Relaxed crystal structures

NdIr2Al2 (P4/nmm), relaxed in r2SCAN:
{"group": "P4/nmm", "origin": 2, "cell": {"a": 4.268, "c": 10.129}, "sites": [["Nd", "2c", 0.25, 0.25, 0.2386], ["Ir", "2a", 0.75, 0.25, 0], ["Ir", "2c", 0.25, 0.25, 0.6318], ["Al", "2b", 0.75, 0.25, 0.5], ["Al", "2c", 0.25, 0.25, 0.8793]]}
